Relaxed structures: Cm InGa3N4(010) [wurtzite (11-20)] on F-43m GaP(100)

1 cell of InGa3N4(010) on 4 of GaP(100), with [001] along [001]; the film is strained by +1.9% and −4.3% in the plane and +1.3% along its normal. The learned potential PET-MAD placed the film on the substrate, for up to three pairs of terminations. DFT then relaxed up to 6 Å on each side of the interface, with the rest of the substrate held and the rest of the film rigid, and the same atoms of each slab alone.

The interface (70 Ga, 14 In, 56 N and 28 P atoms), relaxed in r2SCAN+rVV10:
168
Lattice="3.8427 3.8427 0 -7.6854 7.6854 0 0 0 53.76" pbc="T T F"
Ga 1.922 1.923 6.665
Ga -1.921 5.766 6.665
P -1.916 3.591 6.796
P 1.925 4.096 6.796
P -5.759 7.434 6.796
P -1.918 7.939 6.796
Ga -3.838 3.842 8.243
Ga 0.003 3.841 8.244
Ga -7.681 7.685 8.243
Ga -3.84 7.684 8.244
P 0.007 1.92 9.628
P -3.836 5.762 9.628
P -0.002 5.763 9.626
P -3.845 9.605 9.626
Ga -1.92 1.922 10.975
Ga -5.763 5.765 10.975
Ga -1.917 5.763 10.982
Ga -5.759 9.606 10.982
P -1.921 3.843 12.336
P 1.921 3.843 12.336
P -5.764 7.685 12.336
P -1.921 7.685 12.336
Ga 0 0 13.694
Ga -3.843 3.843 13.694
Ga 0 3.843 13.694
Ga -3.843 7.685 13.694
P 0 1.921 15.053
P -3.843 5.764 15.053
P 0 5.764 15.053
P -3.843 9.607 15.053
Ga -1.921 1.921 16.412
Ga 1.921 1.921 16.412
Ga -5.764 5.764 16.412
Ga -1.921 5.764 16.412
P -1.921 3.843 17.77
P 1.921 3.843 17.77
P -5.764 7.685 17.77
P -1.921 7.685 17.77
Ga 0.009 0.058 19.129
Ga -0.007 3.817 19.136
Ga -3.832 3.876 19.122
Ga -3.856 7.65 19.121
P 0.013 5.776 20.435
P -3.838 9.619 20.394
P -3.862 5.759 20.529
P -0.028 1.939 20.567
Ga -1.853 5.786 21.814
Ga -2.031 9.466 21.848
Ga -5.674 9.646 21.802
Ga 1.813 5.709 21.925
P -5.697 7.663 23.004
P -2.024 3.913 23.159
P 2.058 3.812 23.314
P -1.748 7.638 23.321
Ga -0.042 3.347 24.074
Ga -3.803 6.954 24.063
N 0.409 6.059 25.328
In -6.631 8.018 25.269
Ga -2.853 4.038 25.405
N -0.246 2.029 25.477
N -4.036 5.668 25.508
N -3.526 9.925 25.531
Ga 1.887 4.965 25.624
Ga -2.036 8.834 25.633
N -1.715 4.171 27.044
In -0.809 6.072 27.002
N -5.334 8.121 26.99
N 1.716 3.709 27.129
N -2.233 7.646 27.147
Ga -4.593 9.891 27.076
Ga -0.133 2.993 27.163
Ga -3.954 6.77 27.167
Ga -2.717 4.133 28.728
N 0.446 6.184 28.715
In -6.543 8.054 28.704
N -0.345 1.905 28.758
Ga 1.802 4.807 28.78
N -4.114 5.605 28.755
Ga -2.108 8.711 28.78
N -3.59 9.987 28.769
Ga -0.209 2.934 30.395
N 1.635 3.668 30.395
N -1.675 4.242 30.394
In -0.791 6.15 30.395
Ga -3.979 6.694 30.394
N -2.298 7.658 30.395
N -5.285 8.128 30.394
Ga -4.63 9.926 30.394
N -0.377 1.894 32.048
Ga -2.709 4.162 32.047
Ga 1.785 4.772 32.047
N -4.129 5.59 32.048
N 0.479 6.207 32.048
In -6.555 8.071 32.048
Ga -2.13 8.698 32.048
N -3.597 10.006 32.047
Ga -0.209 2.934 33.701
N 1.635 3.668 33.701
N -1.675 4.242 33.701
In -0.791 6.15 33.701
Ga -3.979 6.694 33.701
N -2.298 7.658 33.701
N -5.285 8.128 33.701
Ga -4.63 9.926 33.701
N -0.377 1.894 35.354
Ga -2.709 4.162 35.354
Ga 1.785 4.772 35.354
N -4.129 5.59 35.354
N 0.479 6.207 35.354
In -6.555 8.071 35.354
Ga -2.13 8.698 35.354
N -3.597 10.006 35.354
Ga -0.209 2.934 37.007
N 1.635 3.668 37.007
N -1.675 4.242 37.007
In -0.791 6.15 37.007
Ga -3.979 6.694 37.007
N -2.298 7.658 37.008
N -5.285 8.128 37.007
Ga -4.63 9.926 37.007
N -0.377 1.894 38.661
Ga -2.709 4.162 38.66
Ga 1.785 4.772 38.66
N -4.129 5.59 38.661
N 0.479 6.207 38.66
In -6.555 8.071 38.66
Ga -2.13 8.698 38.66
N -3.597 10.006 38.66
Ga -0.209 2.934 40.313
N 1.635 3.668 40.314
N -1.675 4.242 40.313
In -0.791 6.15 40.314
Ga -3.979 6.694 40.313
N -2.298 7.658 40.314
N -5.285 8.128 40.313
Ga -4.63 9.926 40.313
N -0.377 1.894 41.967
Ga -2.709 4.162 41.967
Ga 1.785 4.772 41.967
N -4.129 5.59 41.967
N 0.479 6.207 41.967
In -6.555 8.071 41.967
Ga -2.13 8.698 41.967
N -3.597 10.006 41.967
Ga -0.198 2.94 43.573
N 1.632 3.676 43.587
N -1.675 4.238 43.626
In -0.775 6.151 43.647
Ga -3.975 6.721 43.582
N -2.281 7.663 43.602
Ga -4.643 9.912 43.6
N -5.323 8.118 43.665
N -0.373 1.856 45.196
Ga 1.789 4.79 45.247
Ga -2.677 4.164 45.326
N -4.102 5.618 45.261
Ga -2.07 8.694 45.275
N -3.583 9.958 45.255
N 0.47 6.219 45.362
In -6.582 8.02 45.387
Ga -0.138 3.122 46.61
Ga -3.95 6.985 46.648
Ga -4.854 9.85 46.69
N 1.657 3.596 46.764
N -2.245 7.678 46.894
N -1.61 4.178 46.952
In -0.914 6.131 46.956
N -5.345 8.107 47.104

The strained slab of Cm InGa3N4(010) [wurtzite (11-20)] alone (42 Ga, 14 In and 56 N atoms), relaxed in r2SCAN+rVV10:
112
Lattice="3.8427 3.8427 0 -7.6854 7.6854 0 0 0 35.84" pbc="T T F"
N 0.422 6.199 6.994
In -6.664 8.072 7.119
N -0.327 1.92 7.219
N -3.528 9.967 7.162
N -4.112 5.528 7.339
Ga -2.932 4.099 7.406
Ga 1.813 5.073 7.459
Ga -2.064 8.902 7.498
In -0.819 6.108 8.71
N -5.294 8.152 8.729
Ga -0.146 2.936 8.831
N 1.662 3.701 8.848
N -1.656 4.201 8.846
Ga -4.6 9.94 8.778
Ga -3.978 6.724 8.851
N -2.294 7.625 8.905
N 0.44 6.203 10.435
In -6.537 8.082 10.447
N -0.358 1.905 10.506
Ga -2.721 4.153 10.498
Ga 1.79 4.809 10.519
N -4.131 5.606 10.517
Ga -2.119 8.711 10.527
N -3.594 10.011 10.479
Ga -0.208 2.942 12.134
N 1.636 3.677 12.134
N -1.675 4.25 12.134
In -0.791 6.158 12.134
Ga -3.979 6.702 12.134
N -2.297 7.667 12.135
N -5.285 8.136 12.134
Ga -4.63 9.934 12.134
N -0.376 1.903 13.788
Ga -2.708 4.17 13.787
Ga 1.785 4.781 13.787
N -4.128 5.598 13.788
N 0.48 6.215 13.787
In -6.555 8.079 13.787
Ga -2.13 8.706 13.787
N -3.596 10.014 13.787
Ga -0.208 2.942 15.441
N 1.636 3.677 15.441
N -1.675 4.25 15.44
In -0.791 6.158 15.441
Ga -3.979 6.702 15.44
N -2.297 7.667 15.441
N -5.285 8.136 15.441
Ga -4.63 9.934 15.441
N -0.376 1.903 17.094
Ga -2.708 4.17 17.094
Ga 1.785 4.781 17.094
N -4.128 5.598 17.094
N 0.48 6.215 17.094
In -6.555 8.079 17.094
Ga -2.13 8.706 17.094
N -3.596 10.014 17.094
Ga -0.208 2.942 18.747
N 1.636 3.677 18.747
N -1.675 4.25 18.747
In -0.791 6.158 18.747
Ga -3.979 6.702 18.747
N -2.297 7.667 18.747
N -5.285 8.136 18.747
Ga -4.63 9.934 18.747
N -0.376 1.903 20.401
Ga -2.708 4.17 20.4
Ga 1.785 4.781 20.4
N -4.128 5.598 20.4
N 0.48 6.215 20.4
In -6.555 8.079 20.4
Ga -2.13 8.706 20.4
N -3.596 10.014 20.4
Ga -0.208 2.942 22.053
N 1.636 3.677 22.053
N -1.675 4.25 22.053
In -0.791 6.158 22.053
Ga -3.979 6.702 22.053
N -2.297 7.667 22.054
N -5.285 8.136 22.053
Ga -4.63 9.934 22.053
N -0.376 1.903 23.707
Ga -2.708 4.17 23.706
Ga 1.785 4.781 23.706
N -4.128 5.598 23.707
N 0.48 6.215 23.706
In -6.555 8.079 23.707
Ga -2.13 8.706 23.706
N -3.596 10.014 23.706
Ga -0.198 2.948 25.312
N 1.632 3.684 25.327
Ga -3.975 6.729 25.322
N -2.281 7.672 25.342
Ga -4.643 9.921 25.34
N -1.675 4.246 25.365
In -0.775 6.159 25.387
N -5.323 8.127 25.405
N -0.373 1.864 26.936
Ga 1.789 4.799 26.987
N -4.101 5.626 27
Ga -2.07 8.703 27.015
N -3.583 9.966 26.995
Ga -2.676 4.172 27.066
N 0.47 6.228 27.102
In -6.582 8.028 27.127
Ga -0.138 3.13 28.35
Ga -3.949 6.993 28.387
Ga -4.854 9.858 28.43
N 1.657 3.605 28.504
N -2.244 7.687 28.633
N -1.61 4.187 28.692
In -0.913 6.139 28.696
N -5.345 8.116 28.844

The interface (70 Ga, 14 In, 56 N and 28 P atoms), relaxed in r2SCAN+rVV10:
168
Lattice="3.8427 3.8427 0 -7.6854 7.6854 0 0 0 56" pbc="T T F"
P -1.919 3.831 7.053
P -5.761 7.674 7.053
Ga -3.376 3.841 8.746
Ga -7.219 7.684 8.746
Ga -0.467 3.842 8.75
Ga -4.31 7.685 8.75
P 0.002 1.92 10.028
P -3.841 5.763 10.028
P 0 5.765 10.028
P -3.843 9.608 10.028
Ga 1.923 1.947 11.408
Ga 1.922 5.737 11.406
Ga -1.92 5.79 11.408
Ga -1.92 9.58 11.406
P -1.922 3.842 12.75
P 1.921 3.842 12.777
P -5.765 7.684 12.75
P -1.922 7.685 12.777
Ga 0 0 14.117
Ga -3.843 3.843 14.117
Ga 0 3.843 14.117
Ga -3.843 7.685 14.117
P 0 1.921 15.475
P -3.843 5.764 15.475
P 0 5.764 15.475
P -3.843 9.607 15.475
Ga -1.921 1.921 16.834
Ga 1.921 1.921 16.834
Ga -5.764 5.764 16.834
Ga -1.921 5.764 16.834
P -1.921 3.843 18.192
P 1.921 3.843 18.192
P -5.764 7.685 18.192
P -1.921 7.685 18.192
Ga 0 0 19.551
Ga -3.843 3.843 19.551
Ga 0 3.843 19.551
Ga -3.843 7.685 19.551
P 0.132 1.916 20.905
P -3.986 5.782 20.867
P 0.019 5.751 20.897
P -3.849 9.614 20.966
Ga -2.039 5.796 22.076
Ga -1.796 1.875 22.166
Ga -5.817 5.818 22.401
Ga -5.703 9.621 22.436
P -1.988 3.853 23.331
P -2.018 7.607 23.553
P 2.088 3.931 23.734
P -5.744 7.725 23.919
Ga -0.083 4.465 24.522
Ga -0.021 7.085 24.664
Ga -3.738 7.236 25.125
Ga 0.085 0.354 25.407
P -3.923 5.123 26.011
P -0.3 2.715 26.06
N -3.241 7.695 27
In 1.301 5.623 27.057
N -3.746 10.777 27.149
Ga -2.235 9.263 27.223
N 0.61 3.457 27.387
Ga -2.104 5.957 27.402
Ga 2.209 2.448 27.615
N -0.386 6.618 27.667
In -4.348 7.379 28.8
Ga 0.129 0.357 28.94
N -1.279 1.657 28.856
Ga -0.629 3.479 29
Ga -3.947 4.045 29.03
N -5.301 5.498 28.999
N -5.837 8.902 28.989
N -2.135 4.791 29.053
N 0.447 3.54 30.61
In 1.316 5.47 30.555
Ga -1.91 5.983 30.625
N -3.2 7.449 30.552
Ga -2.517 9.246 30.601
N -3.921 10.712 30.566
Ga 1.935 2.275 30.657
N -0.232 6.912 30.707
Ga 0.04 0.242 32.256
N -1.266 1.676 32.256
Ga -0.611 3.474 32.256
Ga -3.876 4.168 32.256
N -2.031 4.902 32.256
N -5.342 5.476 32.256
In -4.458 7.383 32.256
N -5.965 8.892 32.256
Ga 1.888 2.246 33.909
N 0.422 3.554 33.909
In 1.306 5.462 33.909
Ga -1.882 6.006 33.909
N -0.201 6.971 33.909
N -3.188 7.441 33.909
Ga -2.533 9.238 33.909
N -3.953 10.666 33.909
Ga 0.04 0.242 35.562
N -1.266 1.676 35.562
Ga -0.611 3.474 35.562
Ga -3.876 4.168 35.562
N -2.031 4.902 35.562
N -5.342 5.476 35.562
In -4.458 7.383 35.562
N -5.965 8.892 35.562
Ga 1.888 2.246 37.215
N 0.422 3.554 37.215
In 1.306 5.462 37.215
Ga -1.882 6.006 37.215
N -0.201 6.971 37.216
N -3.188 7.441 37.215
Ga -2.533 9.238 37.215
N -3.953 10.666 37.215
Ga 0.04 0.242 38.868
N -1.266 1.676 38.868
Ga -0.611 3.474 38.868
Ga -3.876 4.168 38.868
N -2.031 4.902 38.869
N -5.342 5.476 38.868
In -4.458 7.383 38.869
N -5.965 8.892 38.869
Ga 1.888 2.246 40.522
N 0.422 3.554 40.521
In 1.306 5.462 40.522
Ga -1.882 6.006 40.521
N -0.201 6.971 40.522
N -3.188 7.441 40.521
Ga -2.533 9.238 40.521
N -3.953 10.666 40.522
Ga 0.04 0.242 42.175
N -1.266 1.676 42.175
Ga -0.611 3.474 42.175
Ga -3.876 4.168 42.175
N -2.031 4.902 42.175
N -5.342 5.476 42.175
In -4.458 7.383 42.175
N -5.965 8.892 42.175
Ga 1.888 2.246 43.828
N 0.422 3.554 43.828
In 1.306 5.462 43.828
Ga -1.882 6.006 43.828
N -0.201 6.971 43.828
N -3.188 7.441 43.828
Ga -2.533 9.238 43.828
N -3.953 10.666 43.828
Ga 0.043 0.269 45.444
Ga -3.865 4.174 45.434
N -2.035 4.91 45.449
N -1.305 1.667 45.527
Ga -0.625 3.461 45.461
N -5.342 5.472 45.487
In -4.442 7.385 45.508
N -5.948 8.897 45.464
Ga 1.949 2.243 47.136
N 0.436 3.506 47.117
Ga -1.878 6.024 47.108
N -0.197 6.932 47.058
N -3.926 10.694 47.122
In 1.279 5.411 47.249
N -3.197 7.453 47.224
Ga -2.501 9.24 47.187
Ga 0.069 0.533 48.509
Ga -3.805 4.356 48.471
Ga -0.836 3.398 48.551
N -2.01 4.83 48.626
N -5.277 5.412 48.814
In -4.581 7.365 48.818
N -5.911 8.912 48.755
N -1.327 1.656 48.966
